Relaxed surfaces of Zr2NiCo (Fm-3m)

Miller indices refer to the conventional cell with roughly a = 6.4 Å. A slab's termination, or an adsorbate's site, needn't be the most stable one. Unless it was free, the lattice is the bulk crystal's, which may come from another functional.

A (110) slab (5 Co, 5 Ni and 10 Zr atoms, net moment 1 μB), relaxed in r2SCAN:
20
Lattice="4.5311 0 0 0 6.4079 0 0 0 24.0622" pbc="T T F"
Zr 2.266 1.62 7.435
Zr 2.266 4.788 7.435
Co 0 3.204 7.74
Ni 0 0 7.795
Ni 2.266 3.204 9.554
Co 2.266 0 9.687
Zr 0 1.615 9.78
Zr 0 4.793 9.78
Ni 0 0 12.031
Zr 2.266 1.614 12.031
Co 0 3.204 12.031
Zr 2.266 4.794 12.031
Zr 0 1.615 14.282
Zr 0 4.793 14.282
Co 2.266 0 14.375
Ni 2.266 3.204 14.508
Ni 0 0 16.267
Co 0 3.204 16.322
Zr 2.266 1.62 16.627
Zr 2.266 4.788 16.627

A (531) slab (10 Co, 10 Ni and 20 Zr atoms, net moment 1.7 μB), relaxed in r2SCAN with the first 16 atoms held:
40
Lattice="7.8481 0 0 -1.308 7.7383 0 0 0 25.5606" pbc="T T F"
Zr 3.924 7.296 10.749
Ni 3.924 1.99 11.02
Zr 2.616 4.422 11.291
Co 1.308 6.854 11.562
Zr 1.308 1.548 11.833
Ni 0 3.98 12.103
Zr 6.54 6.412 12.374
Co 6.54 1.105 12.645
Zr 5.232 3.538 12.916
Ni 3.924 5.97 13.186
Zr 3.924 0.663 13.457
Co 2.616 3.095 13.728
Zr 1.308 5.527 13.999
Ni 1.308 0.221 14.27
Zr 0 2.653 14.54
Co 6.54 5.085 14.811
Zr -0.095 1.676 7.638
Zr 5.138 6.267 8.045
Ni 6.247 3.784 8.16
Co 5.387 0.969 8.547
Zr 3.804 3.283 8.56
Zr 2.669 0.398 9.08
Ni 2.757 5.737 9.114
Co 1.315 2.728 9.504
Zr 0.036 5.254 9.526
Ni -1.269 7.71 9.609
Zr 6.516 2.443 10.304
Co 5.216 4.903 10.412
Zr 5.246 7.492 15.008
Ni 5.228 2.21 15.419
Zr 3.888 4.663 15.759
Co 2.597 7.21 15.769
Ni 1.176 4.239 16.175
Zr 2.561 1.82 16.265
Co -0.149 1.22 16.699
Zr 0.095 6.661 16.721
Ni 5.493 6.154 17.146
Zr 6.612 3.65 17.266
Zr 5.257 0.722 17.656
Co 4.235 3.063 17.766

A (531) slab (10 Co, 10 Ni and 20 Zr atoms, net moment 3.6 μB), relaxed in r2SCAN with the first 16 atoms held:
40
Lattice="7.8481 0 0 -1.308 7.7383 0 0 0 25.5606" pbc="T T F"
Ni 3.924 5.97 10.749
Zr 3.924 0.663 11.02
Co 2.616 3.095 11.291
Zr 1.308 5.527 11.562
Ni 1.308 0.221 11.833
Zr 0 2.653 12.103
Co 6.54 5.085 12.374
Zr 5.232 7.517 12.645
Ni 5.232 2.211 12.916
Zr 3.924 4.643 13.186
Co 2.616 7.075 13.457
Zr 2.616 1.769 13.728
Ni 1.308 4.201 13.999
Zr 0 6.633 14.27
Co 0 1.327 14.54
Zr 6.54 3.759 14.811
Ni 7.522 0.242 7.808
Zr 6.528 2.607 7.915
Zr 3.799 7.35 8.324
Co 4.934 4.963 8.361
Zr 2.502 4.468 8.834
Ni 4.094 2.124 8.857
Zr 1.397 1.457 9.308
Co 1.422 6.848 9.398
Ni 0.038 3.743 9.786
Zr 6.585 6.354 9.801
Co 6.559 1.123 10.151
Zr 5.201 3.594 10.536
Ni 5.291 6.11 15.148
Zr 5.285 0.811 15.245
Co 3.905 3.283 15.789
Ni 2.507 0.666 16.033
Zr 2.562 5.849 16.09
Co -0.146 5.288 16.441
Zr 1.254 2.974 16.51
Ni 6.382 2.331 16.972
Zr -1.195 7.718 17.019
Co 4.25 7.25 17.342
Zr 5.319 4.806 17.496
Zr 4.015 1.504 17.88

A (331) slab (14 Co, 14 Ni and 28 Zr atoms, net moment 4.3 μB), relaxed in r2SCAN with the first 22 atoms held:
56
Lattice="9.0622 0 0 2.2655 9.8753 0 0 0 25.2906" pbc="T T F"
Zr 2.266 5.717 10.808
Zr 6.797 5.717 10.808
Co 4.531 4.158 11.175
Co 9.062 4.158 11.175
Zr 2.266 2.599 11.543
Zr 6.797 2.599 11.543
Ni 4.531 1.04 11.91
Ni 9.062 1.04 11.91
Zr 4.531 9.356 12.278
Zr 9.062 9.356 12.278
Co 2.266 7.796 12.645
Co 6.797 7.796 12.645
Zr 4.531 6.237 13.013
Zr 9.062 6.237 13.013
Ni 2.266 4.678 13.38
Ni 6.797 4.678 13.38
Zr 4.531 3.119 13.748
Zr 9.062 3.119 13.748
Co 2.266 1.559 14.115
Co 6.797 1.559 14.115
Zr 0 0 14.483
Zr 4.531 0 14.483
Ni 2.266 9.583 7.934
Zr 4.593 8.343 7.969
Zr 8.999 8.351 7.968
Co 2.27 6.859 8.445
Zr 4.537 5.193 8.539
Zr 9.057 5.21 8.537
Co 6.794 6.82 8.485
Ni 2.271 3.71 9.235
Ni 6.791 3.704 9.242
Zr 4.531 2.02 9.289
Zr 9.063 2.05 9.254
Co 2.269 0.5 9.788
Co 6.793 0.501 9.786
Zr 6.796 8.857 10.119
Ni 4.522 7.132 10.244
Ni 9.072 7.14 10.239
Zr 2.266 8.823 10.159
Ni 4.54 8.461 15.047
Zr 6.796 6.77 15.132
Ni 9.053 8.453 15.051
Zr 2.266 6.735 15.172
Co 4.527 5.217 15.503
Co 9.066 5.216 15.505
Ni 9.068 2.014 16.048
Zr 2.266 3.697 16.002
Zr 6.795 3.667 16.036
Ni 4.525 2.008 16.055
Zr 2.26 0.525 16.751
Zr 6.802 0.507 16.754
Co 6.792 8.733 16.845
Co 2.268 8.773 16.805
Zr 4.469 7.25 17.321
Zr 9.125 7.241 17.323
Ni 6.796 6.01 17.356

A (210) slab (16 Co, 16 Ni and 32 Zr atoms, net moment 4.3 μB), relaxed in r2SCAN with the first 20 atoms held:
64
Lattice="6.4079 0 0 0 14.3286 0 0 0 26.4629" pbc="T T F"
Zr 1.602 3.582 11.799
Zr 4.806 3.582 11.799
Zr 1.602 10.746 11.799
Zr 4.806 10.746 11.799
Ni 0 1.433 12.515
Co 3.204 1.433 12.515
Co 0 8.597 12.515
Ni 3.204 8.597 12.515
Zr 1.602 6.448 13.231
Zr 4.806 6.448 13.231
Zr 1.602 13.612 13.231
Zr 4.806 13.612 13.231
Co 0 4.299 13.948
Ni 3.204 4.299 13.948
Ni 0 11.463 13.948
Co 3.204 11.463 13.948
Zr 1.602 2.149 14.664
Zr 4.806 2.149 14.664
Zr 1.602 9.314 14.664
Zr 4.806 9.314 14.664
Zr 1.601 1.66 7.575
Zr 4.807 1.66 7.575
Co 0 6.873 8.477
Ni 3.204 6.88 8.525
Ni 0 14.249 8.568
Co 3.204 14.302 8.55
Zr 1.628 12.126 8.844
Zr 4.78 12.126 8.844
Zr 1.575 4.882 8.962
Zr 4.833 4.882 8.962
Ni 3.204 2.689 9.361
Co 0 2.687 9.545
Ni 0 10.174 9.874
Co 3.204 10.186 9.852
Zr 1.594 7.935 10.25
Zr 4.813 7.935 10.25
Zr 1.619 0.655 10.481
Zr 4.789 0.655 10.481
Ni 3.204 12.784 10.917
Co 0 12.818 11.002
Co 3.204 5.753 11.071
Ni 0 5.861 11.085
Ni 3.204 14.199 15.378
Co 0 14.307 15.391
Co 3.204 7.242 15.461
Ni 0 7.276 15.546
Zr 1.585 5.076 15.982
Zr 4.823 5.076 15.982
Zr 1.609 12.125 16.213
Zr 4.798 12.125 16.213
Co 0 9.874 16.611
Ni 3.204 9.886 16.588
Co 3.204 3.044 16.918
Ni 0 3.043 17.102
Zr 1.629 0.85 17.501
Zr 4.779 0.85 17.501
Zr 1.576 7.934 17.619
Zr 4.832 7.934 17.619
Co 0 5.758 17.912
Ni 3.204 5.811 17.895
Ni 0 13.18 17.937
Co 3.204 13.187 17.986
Zr 1.603 4.071 18.887
Zr 4.805 4.071 18.887

A (211) slab (8 Co, 8 Ni and 16 Zr atoms, net moment 0.9 μB), relaxed in r2SCAN with the first 16 atoms held:
32
Lattice="4.5311 0 0 0 11.0989 0 0 0 24.1561" pbc="T T F"
Co 2.266 1.85 10.116
Zr 2.266 4.625 10.116
Ni 2.266 7.399 10.116
Zr 2.266 10.174 10.116
Zr 0 0.925 11.424
Ni 0 3.7 11.424
Zr 0 6.474 11.424
Co 0 9.249 11.424
Ni 2.266 0 12.732
Zr 2.266 2.775 12.732
Co 2.266 5.549 12.732
Zr 2.266 8.324 12.732
Co 0 1.85 14.04
Zr 0 4.625 14.04
Ni 0 7.399 14.04
Zr 0 10.174 14.04
Zr 2.266 0.835 7.621
Zr 2.266 6.416 7.599
Ni 2.266 3.594 7.837
Co 2.266 9.035 7.841
Zr 0 2.87 8.735
Zr 0 8.403 8.726
Ni 0 0.273 8.903
Co 0 5.693 8.902
Ni 2.266 3.427 15.253
Co 2.266 9.106 15.254
Zr 2.266 0.83 15.421
Zr 2.266 6.395 15.43
Ni 0 0.106 16.319
Co 0 5.764 16.316
Zr 0 2.865 16.535
Zr 0 8.382 16.557

A (310) slab (11 Co, 11 Ni and 22 Zr atoms, net moment 3.5 μB), relaxed in r2SCAN:
44
Lattice="6.4079 0 0 0 10.1318 0 0 0 25.1318" pbc="T T F"
Zr 1.614 1.617 7.641
Zr 4.794 1.617 7.641
Co 0 6.874 7.727
Ni 3.204 6.89 7.78
Zr 1.574 4.971 8.5
Zr 4.834 4.971 8.5
Ni 0 0.102 8.886
Co 3.204 0.16 8.852
Ni 3.204 2.889 9.265
Co 0 2.892 9.436
Zr 1.597 8.13 9.388
Zr 4.811 8.13 9.388
Co 3.204 6.119 10.483
Ni 0 6.2 10.517
Zr 1.62 1.003 10.705
Zr 4.788 1.003 10.705
Zr 1.607 4.098 11.471
Zr 4.8 4.098 11.471
Ni 3.204 9.001 11.468
Co 0 9.059 11.568
Ni 0 2.026 12.566
Co 3.204 2.026 12.566
Zr 1.61 7.092 12.566
Zr 4.798 7.092 12.566
Co 0 5.125 13.564
Ni 3.204 5.184 13.664
Zr 1.607 10.087 13.661
Zr 4.8 10.087 13.661
Zr 1.62 3.05 14.427
Zr 4.788 3.05 14.427
Ni 0 7.984 14.615
Co 3.204 8.065 14.649
Co 0 1.161 15.696
Zr 1.597 6.054 15.744
Zr 4.811 6.054 15.744
Ni 3.204 1.164 15.867
Ni 0 3.95 16.246
Co 3.204 3.893 16.28
Zr 1.574 9.214 16.632
Zr 4.834 9.214 16.632
Co 0 7.311 17.405
Ni 3.204 7.295 17.352
Zr 1.614 2.436 17.491
Zr 4.794 2.436 17.491

A (210) slab (8 Co, 8 Ni and 16 Zr atoms, net moment 2.4 μB), relaxed in r2SCAN with the first 12 atoms held:
32
Lattice="6.4079 0 0 -3.204 7.1643 0 0 0 25.7464" pbc="T T F"
Ni 0 5.731 11.082
Co 3.204 5.731 11.082
Zr -1.602 3.582 11.799
Zr 1.602 3.582 11.799
Ni 0 1.433 12.515
Co 3.204 1.433 12.515
Zr -1.602 6.448 13.231
Zr 1.602 6.448 13.231
Co 0 4.299 13.948
Ni 3.204 4.299 13.948
Zr 1.602 2.149 14.664
Zr 4.806 2.149 14.664
Zr 1.603 1.857 7.603
Zr 4.805 1.857 7.603
Co 3.204 0.136 8.547
Ni 0 0.081 8.57
Zr -1.584 5.093 8.862
Zr 1.584 5.093 8.862
Ni 3.204 2.979 9.343
Co 0 2.887 9.542
Zr 1.621 0.75 10.472
Zr 4.787 0.75 10.472
Co 0 0.005 15.426
Ni 0 7.157 15.476
Zr -1.596 4.997 16.201
Zr 1.596 4.997 16.201
Ni 0 2.782 16.552
Co 3.204 2.778 16.567
Zr 1.632 0.858 17.537
Zr 4.776 0.858 17.537
Ni 3.204 6.063 17.947
Co 0 6.049 17.976

A (331) slab (7 Co, 7 Ni and 14 Zr atoms, net moment 2 μB), relaxed in r2SCAN with the first 10 atoms held:
28
Lattice="4.5311 0 0 2.2655 9.8753 0 0 0 24.923" pbc="T T F"
Co 2.266 0.52 10.808
Zr 2.266 8.836 11.175
Ni 4.531 7.277 11.543
Zr 2.266 5.717 11.91
Co 4.531 4.158 12.278
Zr 2.266 2.599 12.645
Ni 4.531 1.04 13.013
Zr 4.531 9.356 13.38
Co 2.266 7.796 13.748
Zr 4.531 6.237 14.115
Zr 2.265 4.669 7.681
Co 4.531 3.214 8.136
Zr 2.265 1.539 8.179
Ni 4.531 0.068 8.876
Zr 4.531 8.27 8.919
Co 2.265 6.741 9.462
Zr 4.531 5.232 9.746
Ni 2.265 3.446 9.902
Zr 4.531 2.094 10.46
Ni 2.266 4.773 14.691
Zr 4.531 3.13 14.776
Co 2.266 1.569 15.211
Zr 4.531 0.008 15.649
Ni 4.531 8.235 15.682
Zr 2.265 6.743 16.39
Co 4.531 5.14 16.478
Ni 4.531 2.302 16.969
Zr 2.266 3.643 17.049
